Relaxed point defects in Ti6Ga2O (Fm-3m)

Each is one defect in a periodic cell, named by the atoms that it adds and removes. Nearby atoms may have rearranged, and its site needn't be the most stable one. Unless it was free, the lattice is the bulk crystal's, which may come from another functional.

One Ga vacancy (Ga25O13Ti78, charge -2, atomic moments summing to 0.8 μB), relaxed in r2SCAN:
116
Lattice="12.1361 0 -4.0454 4.0454 -12.1361 0 0 4.0454 -12.1361" pbc="T T T"
Ti 12.134 -8.075 -14.245
Ga 10.098 -6.065 -14.164
Ga 14.175 -6.056 -14.168
Ga 10.098 -2.024 -14.161
Ti 12.13 0.012 -14.241
Ga 10.104 2.029 -14.16
Ti 12.126 -4.047 -14.081
Ti 8.074 -0.009 -14.08
Ti 6.163 -8.125 -12.171
Ti 10.029 -8.097 -12.163
Ti 8.095 -6.178 -12.165
Ti 3.988 -5.963 -12.157
Ti 5.94 -4.033 -12.153
Ti 4.018 -2.091 -12.151
Ti 4.06 2.099 -12.163
O 4.075 -8.052 -12.122
O 12.125 -8.086 -12.142
Ti 14.222 -8.098 -12.127
Ti 12.121 -5.976 -12.142
O 8.041 -4.082 -12.103
Ti 10.168 -4.038 -12.146
Ti 14.071 -4.037 -12.129
Ti 12.118 -2.107 -12.141
Ti 8.086 -1.955 -12.144
Ti 1.923 0.014 -12.141
O 4.032 0.004 -12.141
Ti 6.141 -0.012 -12.134
Ti 10.014 -0.002 -12.14
O 12.123 -0.001 -12.141
Ti 8.073 1.938 -12.142
Ti 12.117 2.106 -12.138
Ti 8.115 -8.121 -10.214
Ti 3.981 -4.019 -10.211
Ti 12.118 -4.044 -10.199
Ti 8.075 -0.007 -10.198
Ga 10.058 -6.064 -10.117
Ga 14.143 -6.068 -10.123
Ga 6.051 -2.061 -10.112
Ga 2.009 -2.019 -10.119
Ga 10.099 -2.026 -10.114
Ga 6.053 2.024 -10.121
Ga 10.094 2.022 -10.115
Ga 2.017 2.07 -10.125
Ti 3.993 -8.098 -10.034
Ti 12.109 -8.085 -10.04
Ti 8.095 -4.026 -10.008
Ti 4.03 0.003 -10.036
Ti 12.126 0.003 -10.041
Ti 12.122 -10.021 -8.098
Ti 5.96 -8.098 -8.067
Ti 10.173 -8.094 -8.087
Ti 14.056 -8.081 -8.1
O 8.051 -8.049 -8.129
Ti 4.003 -6.159 -8.074
Ti 12.11 -6.147 -8.103
Ti 8.103 -5.957 -8.054
O 4.066 -4.062 -8.128
Ti 10.034 -4.025 -8.083
O 12.133 -4.04 -8.096
Ti 8.089 -2.086 -8.08
Ti 4.022 -1.94 -8.089
Ti 12.134 -1.933 -8.098
Ti 2.094 0.013 -8.106
Ti 5.967 0.001 -8.103
O 8.077 0.014 -8.095
Ti 10.187 0.004 -8.098
Ti 4.035 1.957 -8.094
Ti 6.155 -4.015 -8.046
Ti 12.12 -8.079 -6.155
Ti 4.033 0.014 -6.161
Ga 6.052 -10.106 -6.076
Ga 10.096 -10.104 -6.076
Ga 14.148 -10.106 -6.074
Ti 4.023 -8.094 -6.146
Ga 6.06 -6.059 -6.109
Ga 10.099 -6.06 -6.072
Ga 14.141 -6.054 -6.082
Ti 8.106 -4.015 -6.137
Ga 2.01 -2.017 -6.08
Ga 6.058 -2.018 -6.075
Ga 10.112 -2.008 -6.066
Ti 12.119 0.002 -6.145
Ti 8.08 -8.1 -6.005
Ti 4.021 -4.042 -6.008
Ti 12.121 -4.041 -5.992
Ti 8.078 0.006 -5.993
O 4.03 -8.086 -4.054
Ti 6.138 -8.086 -4.051
Ti 14.213 -8.062 -4.075
Ti 8.068 -6.153 -4.053
Ti 4.043 -5.977 -4.062
Ti 2.098 -4.047 -4.056
Ti 5.973 -4.044 -4.063
Ti 4.032 -2.107 -4.059
Ti 12.115 -2.087 -4.051
O 4.032 0.005 -4.067
Ti 6.14 0.008 -4.052
Ti 10.033 0.002 -4.054
Ti 4.034 -10.195 -4.044
Ti 12.128 -10.193 -4.05
Ti 8.072 -10.02 -4.043
Ti 10.01 -8.087 -4.045
O 12.111 -8.085 -4.05
Ti 12.125 -5.976 -4.047
O 8.08 -4.043 -4.041
Ti 10.187 -4.04 -4.043
Ti 8.085 -1.931 -4.045
Ti 1.925 0.009 -4.045
Ti 8.078 -8.077 -2.091
Ti 4.039 -4.042 -2.11
Ga 6.053 -10.112 -1.987
Ti 4.02 -8.076 -1.962
Ga 6.052 -6.071 -2.025
Ga 2.015 -2.018 -2.028
Ga 6.064 -2.023 -2.035
Ti 4.048 -0.012 -1.973

One Ga vacancy (Ga11O6Ti36, charge -1), loosely relaxed in HSE06:
53
Lattice="8.0907 -4.0454 4.0454 8.0907 4.0454 -4.0454 4.0454 8.0907 4.0454" pbc="T T T"
Ga 6.085 2.035 -2.023
Ga 10.12 2.051 -2.032
Ti 8.044 4.063 -1.935
Ti 4.038 1.911 -0.072
O 0.05 0.043 0.004
Ti 5.996 0.02 -0.016
Ti 10.207 0.007 0.025
Ti 12.154 1.94 -0.007
Ti 8.076 2.099 0.018
O 4.014 4.009 0.029
Ti 6.135 4.024 0.012
Ti 9.998 4.057 -0.014
O 12.091 4.087 -0.049
Ti 14.209 4.057 -0.024
Ti 8.046 5.973 -0.019
Ti 12.138 6.189 0.048
O 8.143 8.077 -0.049
Ti 10.232 8.15 0.046
Ti 12.172 10.055 -0.008
Ti 4.052 -0.058 1.896
Ti 12.16 -0.004 1.937
Ti 8.08 4.02 1.938
Ti 16.126 4.043 1.909
Ti 12.186 8.1 1.94
Ga 6.01 2.025 2.014
Ga 10.118 2.017 2.02
Ga 14.167 2.022 2.017
Ga 6.084 6.059 2.002
Ga 10.12 6.07 1.989
Ga 14.162 6.069 2.015
Ti 8.064 0.016 2.089
Ti 12.152 4.042 2.096
Ti 4.034 4.109 2.128
Ti 8.123 8.089 2.077
Ti 16.182 8.104 2.116
Ti 8.03 -1.917 4.047
Ti 8.066 1.951 4.021
Ti 12.157 2.101 4.038
O 8.102 4.046 4.049
Ti 10.206 4.011 4.027
Ti 14.09 4.045 4.038
Ti 5.994 4.057 4.02
Ti 12.141 5.967 4.024
Ti 8.134 6.145 4.029
Ti 6.183 8.033 3.976
O 12.148 8.079 4.039
Ti 18.135 8.091 4.039
Ti 9.994 -0.021 4.067
Ti 16.182 6.16 4.073
Ti 12.142 4.011 5.967
Ga 10.111 2.009 6.077
Ga 10.118 6.065 6.058
Ga 14.158 6.052 6.075

One Ga vacancy (Ga11O6Ti36, charge -2, atomic moments summing to 0.8 μB), relaxed in HSE06:
53
Lattice="8.0907 -4.0454 4.0454 8.0907 4.0454 -4.0454 4.0454 8.0907 4.0454" pbc="T T T"
Ga 6.081 2.035 -2.021
Ga 10.118 2.055 -2.03
Ti 8.095 4.032 -1.911
Ti 10.213 0.021 0.022
Ti 4.053 1.894 -0.041
Ti 12.177 1.965 -0.023
Ti 8.068 2.082 0.029
O 4.047 4.008 0.034
Ti 10.018 4.02 -0.005
Ti 14.162 4.035 0.007
Ti 6.135 4.066 -0.013
O 12.08 4.083 -0.035
Ti 8.099 5.988 -0.019
Ti 12.127 6.178 0
Ti 12.154 10.077 -0.021
Ti 10.199 8.113 0.062
Ti 4.056 -0.052 1.92
Ti 12.166 0.008 1.935
Ti 8.086 4.028 1.913
Ti 16.09 4.054 1.907
Ti 12.157 8.111 1.916
Ga 6.02 2.029 2.012
Ga 10.122 2.009 2.026
Ga 14.182 2.017 2.015
Ga 6.087 6.068 2.009
Ga 10.129 6.065 1.982
Ga 14.146 6.085 2.013
Ga 10.117 -2.033 2.055
Ti 8.082 0.021 2.106
Ti 4.056 4.101 2.141
Ti 12.17 4.056 2.083
Ti 8.129 8.107 2.054
Ti 16.159 8.085 2.114
Ti 8.012 -1.899 4.017
Ti 8.08 1.918 4.033
Ti 12.155 2.109 4.033
O 8.103 4.034 4.036
Ti 10.189 4.024 3.998
O 16.203 4.034 3.982
Ti 14.089 4.082 4.036
Ti 8.127 6.153 4.01
Ti 6.158 8.042 4
Ti 10.071 8.094 4.012
O 12.168 8.057 4.035
Ti 18.123 8.08 4.013
O 8.112 -3.977 4.068
Ti 10.06 -0.017 4.076
Ti 6.015 4.066 4.056
Ti 12.134 5.948 4.054
Ti 16.144 6.136 4.073
Ti 12.107 4.011 5.986
Ga 10.109 6.062 6.038
Ga 10.105 1.998 6.076

One Ga vacancy (Ga11O6Ti36, charge -3), relaxed in HSE06:
53
Lattice="8.0907 -4.0454 4.0454 8.0907 4.0454 -4.0454 4.0454 8.0907 4.0454" pbc="T T T"
Ga 10.12 2.073 -2.016
Ti 8.06 4.035 -1.907
O 8.128 8.061 -0.058
O 0.037 0.05 0.022
Ti 10.209 0.01 0.019
Ti 4.063 1.902 -0.044
Ti 12.161 1.945 0
Ti 8.058 2.1 0.032
O 3.997 4.013 0.024
Ti 6.12 4.032 0.003
Ti 9.996 4.024 0.015
Ti 14.203 4.047 -0.01
O 12.081 4.085 -0.045
Ti 8.06 5.947 0.003
Ti 12.164 6.188 0.035
Ti 10.234 8.12 0.021
Ti 12.16 10.058 -0.014
Ti 4.074 -0.043 1.897
Ti 12.163 0.001 1.932
Ti 8.058 4.005 1.937
Ti 16.155 4.059 1.888
Ti 12.174 8.121 1.934
Ga 6.003 2.023 2.016
Ga 10.111 2.02 2.017
Ga 14.193 2.022 2.016
Ga 6.079 6.068 2.013
Ga 10.121 6.056 1.964
Ga 14.161 6.075 2.014
Ga 10.124 10.115 2.014
Ga 10.114 -2.029 2.051
Ti 8.056 0.03 2.096
Ti 12.159 4.039 2.095
Ti 4.06 4.082 2.135
Ti 8.111 8.097 2.072
Ti 16.175 8.105 2.124
Ti 8.064 -1.897 4.025
Ti 9.99 0.023 4.016
Ti 8.057 1.943 4.007
Ti 12.162 2.104 4.038
Ti 10.207 4.018 4.026
Ti 14.09 4.058 4.049
Ti 12.131 5.96 4.023
Ti 8.127 6.149 4.009
Ti 6.189 8.063 4.01
Ti 10.043 8.075 3.995
O 12.15 8.076 4.038
Ti 18.135 8.079 4.027
O 8.104 4.045 4.053
Ti 5.996 4.089 4.055
Ti 16.165 6.155 4.068
Ti 12.122 4.015 5.973
Ga 10.113 1.988 6.068
Ga 10.116 6.068 6.053

One Ga vacancy (Ga11O6Ti36, atomic moments summing to 0.8 μB), relaxed in HSE06:
53
Lattice="8.0907 -4.0454 4.0454 8.0907 4.0454 -4.0454 4.0454 8.0907 4.0454" pbc="T T T"
Ti 8.08 4.04 -1.955
Ti 4.054 1.904 -0.069
Ti 6.031 0.026 -0.011
Ti 10.218 0.023 0.024
Ti 12.169 1.969 -0.037
Ti 8.1 2.089 0.011
O 4.041 4.021 0.028
Ti 6.139 4.02 0.023
Ti 10.03 4.012 0.022
Ti 14.159 4.044 -0.001
O 12.068 4.079 -0.032
Ti 8.077 5.971 -0.005
Ti 12.11 6.171 0.018
Ti 10.201 8.137 0.04
Ti 12.166 10.081 -0.002
Ti 4.021 -0.033 1.92
Ti 12.153 -0.003 1.94
Ti 8.103 4.022 1.95
Ti 16.102 4.031 1.914
Ti 12.161 8.097 1.922
Ga 6.015 2.011 2.032
Ga 10.123 2.01 2.029
Ga 14.164 2.02 2.013
Ga 6.087 6.072 2.01
Ga 10.127 6.077 1.998
Ga 14.157 6.085 2.013
Ga 10.13 10.121 2.013
Ga 14.168 10.131 2.002
Ti 8.093 0.019 2.102
Ti 4.056 4.12 2.131
Ti 12.159 4.072 2.083
Ti 8.137 8.079 2.051
Ti 16.164 8.085 2.119
O 8.102 -3.969 4.042
Ti 8.008 -1.901 4.019
Ti 8.086 1.93 4.031
Ti 12.151 2.121 4.041
Ti 6.023 4.048 4.026
Ti 10.18 4.028 4.009
O 16.216 4.018 3.979
Ti 14.102 4.06 4.019
Ti 12.139 5.954 4.047
Ti 8.124 6.166 4.034
Ti 6.138 8.041 3.984
O 12.174 8.068 4.034
Ti 18.114 8.084 4.034
Ti 10.045 -0.025 4.071
O 8.11 4.049 4.052
Ti 16.158 6.129 4.072
Ti 12.113 4.012 5.977
Ga 10.109 6.073 6.038
Ga 10.11 2.009 6.073
Ga 14.165 6.05 6.084

One Ti vacancy (Ga12O6Ti35, charge -1, atomic moments summing to 2.5 μB), loosely relaxed in r2SCAN:
53
Lattice="8.0907 -4.0454 4.0454 8.0907 4.0454 -4.0454 4.0454 8.0907 4.0454" pbc="T T T"
Ti 8.185 4.054 -2.015
Ga 10.104 6.124 -1.981
O 8.095 0.004 -0.003
Ti 3.936 1.903 -0.007
Ti 12.123 1.936 -0.024
Ti 8.119 2.113 -0.011
O 4.062 4.014 0.002
Ti 6.164 4.01 -0.049
O 12.155 4.03 -0.031
Ti 14.268 4.018 -0.005
Ti 10.047 4.059 0.025
Ti 8.082 5.981 -0.007
Ti 12.132 6.132 0.009
O 8.107 8.085 0.024
Ti 10.21 8.142 0.037
Ti 12.232 10.099 -0.013
Ti 3.956 -0.005 1.903
Ti 12.115 -0.013 1.939
Ti 16.186 4.043 1.946
Ti 12.166 8.097 1.933
Ga 6.05 2.006 2.007
Ga 10.119 2.026 2.019
Ga 14.177 2.003 2.002
Ti 8.089 4.032 1.957
Ga 6.059 6.023 1.969
Ga 10.096 6.083 2.041
Ga 14.164 6.069 2.017
Ga 10.106 10.114 2.019
Ga 14.153 10.086 2.047
Ti 8.103 0.006 2.102
Ti 4.034 4.048 2.107
Ti 12.137 4.051 2.088
Ti 7.982 8.092 2.14
Ti 16.166 8.108 2.111
Ti 8.196 -1.985 4.045
Ti 10.05 0.053 4.049
Ti 8.098 1.958 4.04
Ti 12.139 2.09 4.049
Ti 6.002 4.017 4.033
Ti 14.095 4.04 3.994
Ti 12.147 5.989 4.037
Ti 10.053 8.109 4.024
Ti 14.241 8.084 4.045
Ti 18.1 8.083 4.05
Ti 10.222 4.042 4.071
O 8.11 4.077 4.061
Ti 16.162 6.148 4.059
Ti 7.997 6.188 4.051
Ti 12.244 4.042 6.023
Ga 14.152 6.094 6.037
Ga 10.133 2.041 6.088
Ga 10.112 6.071 6.058
O 12.105 4.06 8.07

One Ti vacancy (Ga26O13Ti77, charge -2), relaxed in r2SCAN:
116
Lattice="12.1361 0 -4.0454 4.0454 -12.1361 0 0 4.0454 -12.1361" pbc="T T T"
Ti 12.12 -8.088 -14.236
Ga 14.176 -6.079 -14.177
Ga 10.12 -2.02 -14.166
Ti 12.147 0.014 -14.243
Ga 10.128 2.039 -14.175
Ga 10.077 -6.078 -14.148
Ti 12.139 -4.064 -14.081
Ti 8.099 0.008 -14.083
Ti 14.247 -8.089 -12.17
Ti 12.147 2.116 -12.152
Ti 9.985 -8.089 -12.134
O 12.116 -8.095 -12.142
Ti 8.001 -6.154 -12.139
Ti 4.139 -6.024 -12.142
Ti 12.14 -5.997 -12.144
Ti 10.194 -4.056 -12.143
Ti 14.085 -4.059 -12.148
Ti 5.997 -4.004 -12.134
O 8.094 -4.047 -12.138
Ti 4.044 -2.099 -12.138
Ti 12.133 -2.111 -12.148
Ti 8.104 -1.934 -12.141
Ti 1.945 -0.033 -12.14
O 4.045 0.011 -12.138
Ti 6.148 0.007 -12.137
Ti 10.042 0.007 -12.148
O 12.144 0.002 -12.141
Ti 8.091 1.943 -12.14
Ti 3.961 2.115 -12.139
Ti 8.01 -8.09 -10.206
Ti 4.058 -4.054 -10.198
Ti 12.138 -4.054 -10.205
Ti 8.107 0.014 -10.194
Ti 4.129 -8.094 -10.081
Ga 6.078 -6.05 -10.1
Ga 10.086 -6.075 -10.127
Ga 14.162 -6.079 -10.123
Ga 2.024 -2.032 -10.113
Ga 6.071 -2.011 -10.114
Ga 10.12 -2.025 -10.116
Ga 2.032 2.007 -10.101
Ga 6.039 2.029 -10.127
Ga 10.119 2.028 -10.118
Ti 12.137 -8.099 -10.046
Ti 8.082 -4.04 -10.037
Ti 4.027 -0.002 -10.038
Ti 12.125 -0.002 -10.041
Ti 12.145 -10.027 -8.098
Ti 5.996 -8.088 -8.057
O 8.092 -8.088 -8.106
Ti 10.191 -8.099 -8.104
Ti 14.084 -8.096 -8.086
Ti 4.051 -6.155 -8.109
Ti 12.131 -6.164 -8.095
Ti 8.096 -5.981 -8.093
O 12.139 -4.054 -8.1
O 4.052 -4.045 -8.095
Ti 6.154 -4.026 -8.077
Ti 10.039 -4.043 -8.095
Ti 8.104 -2.096 -8.096
Ti 4.058 -1.939 -8.091
Ti 12.146 -1.942 -8.083
Ti 2.107 -0.021 -8.068
Ti 5.986 0.011 -8.102
O 8.099 0.007 -8.091
Ti 10.215 -0.002 -8.064
Ti 4.027 1.94 -8.095
Ti 4.043 -8.086 -6.151
Ga 6.067 -10.113 -6.071
Ga 10.109 -10.111 -6.072
Ga 14.178 -10.128 -6.056
Ti 12.135 -8.101 -6.146
Ga 6.078 -6.054 -6.075
Ga 10.12 -6.068 -6.07
Ga 14.161 -6.074 -6.074
Ti 8.114 -4.029 -6.145
Ga 2.022 -2.03 -6.073
Ga 6.07 -2.019 -6.065
Ga 10.134 -2.006 -6.059
Ti 4.066 0.005 -6.14
Ti 12.226 0.003 -6.104
Ti 8.111 -8.09 -5.999
Ti 4.053 -4.054 -5.995
Ti 12.139 -4.045 -5.993
Ti 8.068 0.007 -5.989
Ti 6.154 -8.064 -4.078
Ti 2.101 -4.069 -4.07
Ti 12.225 -2.059 -4.051
Ti 1.942 -0.001 -4.086
Ti 4.049 -10.198 -4.035
Ti 12.12 -10.202 -4.041
Ti 8.079 -10.03 -4.044
O 4.052 -8.09 -4.047
Ti 10.032 -8.099 -4.041
O 12.144 -8.098 -4.045
Ti 14.26 -8.117 -4.048
Ti 8.108 -6.141 -4.047
Ti 4.058 -5.984 -4.048
Ti 12.139 -5.992 -4.047
Ti 5.987 -4.038 -4.042
O 8.1 -4.034 -4.046
Ti 10.215 -4.012 -4.049
Ti 4.026 -2.107 -4.049
Ti 8.077 -1.929 -4.042
O 4.035 0 -4.03
Ti 6.133 0.003 -4.037
Ti 10.015 0.002 -4.048
O 12.11 0.004 -4.046
Ti 8.08 -8.078 -2.104
Ti 4.032 -4.041 -2.103
Ga 6.08 -10.089 -2.045
Ga 6.071 -6.058 -2.025
Ga 2.028 -2.038 -2.042
Ga 6.034 -2.012 -2.014
Ti 4.058 -8.101 -1.942
Ti 3.948 -0.001 -1.929

One Ti vacancy (Ga12O6Ti35, charge +2), relaxed in HSE06:
53
Lattice="8.0907 -4.0454 4.0454 8.0907 4.0454 -4.0454 4.0454 8.0907 4.0454" pbc="T T T"
Ti 8.188 4.054 -2.012
Ga 10.109 6.119 -1.987
Ti 6.18 4.008 -0.051
Ti 14.037 0.002 -0.003
O 16.12 0.011 -0.012
Ti 4.008 1.925 -0.016
Ti 12.12 1.935 -0.032
Ti 8.12 2.105 -0.001
O 4.057 4.021 -0.003
O 12.145 4.036 -0.014
Ti 14.276 4.011 -0.021
Ti 10.019 4.073 0.034
Ti 8.074 5.99 -0.009
Ti 12.116 6.138 0.005
O 8.102 8.091 0.021
Ti 10.228 8.14 0.033
Ti 12.235 10.101 -0.01
Ti 4.034 -0.029 1.942
Ti 12.118 -0.013 1.933
Ti 8.072 4.038 1.949
Ti 12.168 8.087 1.937
Ga 10.129 -2.003 2.002
Ga 6.046 2.009 2.008
Ga 10.104 2.029 2.02
Ga 14.169 1.998 1.995
Ti 16.167 4.044 1.953
Ga 6.063 6.028 1.969
Ga 10.092 6.082 2.035
Ga 14.15 6.065 2.013
Ga 10.113 10.124 2.009
Ga 14.164 10.1 2.034
Ti 8.103 0.004 2.108
Ti 4.027 4.056 2.101
Ti 12.1 4.065 2.083
Ti 8.047 8.1 2.119
Ti 16.164 8.114 2.111
Ti 8.216 -1.996 4.037
Ti 8.059 1.96 4.023
Ti 12.118 2.089 4.045
Ti 5.974 4.01 4.016
Ti 14.08 4.008 3.964
Ti 12.153 5.98 4.04
Ti 10 8.099 4.034
O 12.109 8.089 4.044
Ti 14.224 8.085 4.042
Ti 10.037 0.083 4.082
O 8.101 4.056 4.054
Ti 10.232 4.061 4.078
Ti 8.077 6.143 4.071
Ti 16.165 6.153 4.06
Ti 12.271 4.051 6.042
Ga 10.124 2.049 6.093
Ga 10.124 6.059 6.074

One Ti vacancy (Ga12O6Ti35, charge +1, atomic moments summing to 4.2 μB), relaxed in HSE06:
53
Lattice="8.0907 -4.0454 4.0454 8.0907 4.0454 -4.0454 4.0454 8.0907 4.0454" pbc="T T T"
O 8.086 3.997 -3.99
Ti 8.175 4.044 -1.931
Ga 10.097 6.119 -1.949
Ti 6.124 3.996 -0.065
O 12.214 4.054 -0.073
O 8.089 -0.004 0.012
Ti 3.896 1.905 0.004
Ti 12.134 1.927 -0.02
Ti 8.106 2.082 0.011
Ti 14.323 4.024 -0.01
Ti 10.097 4.056 0.015
Ti 8.064 6.019 0.018
Ti 12.126 6.19 0.007
Ti 10.175 8.156 0.046
Ti 12.219 10.023 0.003
Ti 3.973 0.013 1.908
Ti 12.115 0.004 1.938
Ti 8.08 4.038 1.888
Ti 16.171 4.039 1.949
Ga 10.088 -1.974 1.973
Ga 6.058 2.026 1.998
Ga 10.123 2.035 2.009
Ga 14.179 2.007 2.005
Ti 12.154 4.043 2.032
Ga 6.048 5.998 1.97
Ga 10.105 6.094 2.01
Ga 14.167 6.078 2.004
Ti 12.15 8.069 1.971
Ga 10.09 10.113 2.021
Ti 8.084 0.016 2.109
Ti 4.024 4.026 2.068
Ti 7.945 8.093 2.135
Ti 16.184 8.103 2.079
Ga 14.167 10.076 2.057
O 12.115 -0.037 4.01
Ti 8.114 2.011 4.044
Ti 6.039 4.032 4.026
Ti 14.05 4.04 4.019
O 8.158 4.119 4.011
Ti 12.125 5.984 4.027
Ti 8.012 6.183 4.016
Ti 16.164 6.183 4.037
Ti 10.041 8.111 4.016
Ti 8.22 -2.038 4.081
Ti 9.998 0.021 4.051
Ti 12.129 2.092 4.058
Ti 10.274 4.059 4.053
O 16.167 4.091 4.074
Ti 14.218 8.076 4.052
Ti 18.141 8.074 4.059
Ga 10.134 2.04 6.082
Ti 12.257 4.013 6.089
Ga 10.139 6.053 6.079

One Ti vacancy (Ga12O6Ti35), relaxed in HSE06:
53
Lattice="8.0907 -4.0454 4.0454 8.0907 4.0454 -4.0454 4.0454 8.0907 4.0454" pbc="T T T"
Ti 8.166 4.056 -1.997
Ga 10.124 6.094 -1.992
Ti 5.953 0.009 -0.008
Ti 14.019 0 0.001
O 16.122 0.003 -0.003
Ti 4.007 1.935 0
Ti 12.126 1.951 -0.038
Ti 8.12 2.114 -0.004
O 4.051 4.044 0.011
Ti 6.166 4.004 -0.048
O 12.16 4.044 -0.013
Ti 14.288 4.015 -0.013
Ti 10.043 4.074 0.038
Ti 8.065 5.972 -0.014
Ti 12.13 6.146 0.002
O 8.095 8.076 -0.003
Ti 10.212 8.138 0.037
Ti 12.218 10.087 -0.013
Ti 4.013 0.026 1.93
Ti 12.12 -0.035 1.947
Ti 8.089 4.038 1.941
Ti 16.176 4.022 1.941
Ti 12.171 8.091 1.93
Ga 6.058 2.013 2
Ga 10.111 2.026 2.018
Ga 14.161 1.993 2
Ga 6.079 6.032 1.994
Ga 10.104 6.091 2.031
Ga 14.157 6.069 2.015
Ga 10.103 10.111 2.022
Ga 14.172 10.115 2.02
Ti 8.108 0.002 2.102
Ti 4.017 4.058 2.117
Ti 12.111 4.06 2.086
Ti 8.051 8.085 2.11
Ti 16.172 8.121 2.093
Ti 8.068 1.959 4.028
Ti 5.995 4.007 4.015
Ti 14.08 4.007 3.967
O 8.114 4.058 4.044
Ti 12.157 5.988 4.044
Ti 8.052 6.158 4.017
O 12.115 8.095 4.039
Ti 14.234 8.093 4.034
Ti 8.177 -1.997 4.054
Ti 10.036 0.079 4.083
Ti 12.129 2.099 4.066
Ti 10.243 4.054 4.074
Ti 16.166 6.138 4.079
Ti 12.23 4.033 6.044
Ga 10.118 2.044 6.096
Ga 10.108 6.074 6.059
Ga 14.17 6.074 6.061

One Ti vacancy (Ga12O6Ti35, charge -2), loosely relaxed in HSE06:
53
Lattice="8.0907 -4.0454 4.0454 8.0907 4.0454 -4.0454 4.0454 8.0907 4.0454" pbc="T T T"
Ti 8.157 4.063 -1.989
Ga 10.145 6.094 -2.002
Ti 6.16 4.003 -0.058
Ti 4.009 1.941 0.021
Ti 12.109 1.954 -0.028
Ti 8.119 2.121 -0.009
Ti 14.263 4.019 0.002
O 4.06 4.056 0.018
Ti 10.039 4.073 0.014
O 12.148 4.052 -0.001
Ti 8.069 5.957 -0.039
Ti 12.136 6.158 0.021
O 8.107 8.07 -0.014
Ti 10.208 8.147 0.038
Ti 12.209 10.079 -0.021
Ti 4.004 0.026 1.936
Ti 12.115 -0.021 1.947
Ti 8.093 4.02 1.929
Ti 16.198 4.013 1.916
Ti 12.166 8.096 1.922
Ga 10.127 -2.032 2.032
Ga 6.055 2.014 2.012
Ga 10.121 2.025 2.016
Ga 14.158 2.003 1.999
Ga 6.099 6.042 1.993
Ga 10.1 6.077 2.029
Ga 14.167 6.071 2.018
Ga 10.091 10.114 2.019
Ga 14.168 10.12 2.014
Ti 8.109 0.01 2.118
Ti 4.026 4.08 2.132
Ti 12.142 4.065 2.111
Ti 8.054 8.066 2.105
Ti 16.153 8.115 2.093
Ti 8.098 1.935 4.023
Ti 5.992 4.024 4.02
O 8.101 4.045 4.038
Ti 14.1 4.036 4.004
Ti 12.154 5.97 4.035
Ti 8.041 6.149 4.015
Ti 10.006 8.093 4.04
O 12.117 8.09 4.044
Ti 14.226 8.087 4.046
Ti 18.069 8.089 4.045
O 20.171 8.101 4.034
Ti 8.158 -1.969 4.064
Ti 10.053 0.041 4.055
Ti 12.152 2.127 4.077
Ti 10.216 4.037 4.073
Ti 16.159 6.139 4.067
Ti 12.209 4.022 6.014
Ga 10.113 2.044 6.087
Ga 10.099 6.07 6.064

One Ti vacancy (Ga12O6Ti35, charge -4), relaxed in HSE06:
53
Lattice="8.0907 -4.0454 4.0454 8.0907 4.0454 -4.0454 4.0454 8.0907 4.0454" pbc="T T T"
Ti 8.15 4.053 -1.99
Ga 10.149 6.071 -2.028
Ti 3.992 1.945 -0.021
Ti 12.118 1.939 -0.01
Ti 8.112 2.117 -0.012
Ti 6.166 4.03 -0.043
O 12.139 4.035 0.001
Ti 14.26 4.028 0.018
O 4.068 4.068 0.012
Ti 10.038 4.067 0.025
Ti 8.073 5.967 -0.032
Ti 12.143 6.139 0.01
O 8.114 8.074 -0.023
Ti 10.212 8.134 0.012
Ti 12.199 10.078 -0.01
Ti 3.981 0.01 1.935
Ti 12.113 -0.019 1.942
Ti 8.103 4.03 1.948
Ti 16.224 4.03 1.906
Ti 12.158 8.097 1.926
Ga 10.137 -2.041 2.04
Ga 6.046 2.014 2.002
Ga 10.115 2.028 2.018
Ga 14.173 2.006 1.997
Ga 6.103 6.069 2.017
Ga 10.091 6.086 2.03
Ga 14.16 6.069 2.015
Ga 10.101 10.116 2.017
Ga 14.177 10.118 2.016
Ti 8.103 -0.004 2.123
Ti 4.028 4.075 2.122
Ti 12.149 4.057 2.114
Ti 8.036 8.111 2.101
Ti 16.165 8.096 2.106
Ti 10.062 0.051 4.039
Ti 8.104 1.931 4.03
Ti 5.991 4.015 4.024
Ti 14.107 4.052 3.995
Ti 12.147 5.966 4.047
Ti 8.021 6.152 4.033
Ti 9.997 8.095 4.04
O 12.111 8.085 4.049
O 20.186 8.102 4.032
Ti 8.15 -1.968 4.056
Ti 12.178 2.136 4.061
O 8.093 4.043 4.054
Ti 10.213 4.021 4.061
Ti 16.158 6.144 4.064
Ti 14.219 8.082 4.05
Ti 18.077 8.08 4.054
Ti 12.197 4.033 6.011
Ga 10.128 2.046 6.084
Ga 10.09 6.066 6.067
